Relaxed surfaces of Zr3NbO (Pm-3m)

Miller indices refer to the conventional cell with roughly a = 4.5 Å. A slab's termination, or an adsorbate's site, needn't be the most stable one. Unless it was free, the lattice is the bulk crystal's, which may come from another functional.

A (100) slab with OH added as an adsorbate (HNb4O5Zr12), relaxed in RPBE with the first 10 atoms held:
22
Lattice="4.5229 4.5229 0 -4.5229 4.5229 0 0 0 21.7843" pbc="T T F"
O -2.261 2.261 6.099
O 2.261 2.261 6.099
Zr 0 2.261 6.387
Zr -2.261 4.523 6.387
Zr 2.261 4.523 6.387
Zr 0 6.784 6.387
Nb 0 0 8.511
Zr -2.261 2.261 8.511
Zr 2.261 2.261 8.511
Nb 0 4.523 8.511
O -2.262 2.261 10.751
O 2.261 2.262 10.763
Zr 0.02 2.261 10.852
Zr -2.262 4.544 10.853
Zr 2.261 4.502 10.853
Zr -0.021 6.784 10.853
Nb 0 0 12.791
Nb -0.001 4.523 12.791
Zr -2.261 2.262 13.011
Zr 2.26 2.262 13.257
O 2.257 2.269 15.204
H 2.212 2.267 16.164

A (100) slab with Zr2O beyond the crystal's formula (Nb2O3Zr8), relaxed in r2SCAN:
13
Lattice="4.4872 0 0 0 4.4872 0 0 0 23.9743" pbc="T T F"
O 2.244 2.244 7.361
Zr 2.244 0 7.619
Zr 0 2.244 7.619
Nb 0 0 9.664
Zr 2.244 2.244 9.772
Zr 2.244 0 11.987
Zr 0 2.244 11.987
O 2.244 2.244 11.987
Zr 2.244 2.244 14.203
Nb 0 0 14.31
Zr 2.244 0 16.355
Zr 0 2.244 16.355
O 2.244 2.244 16.614
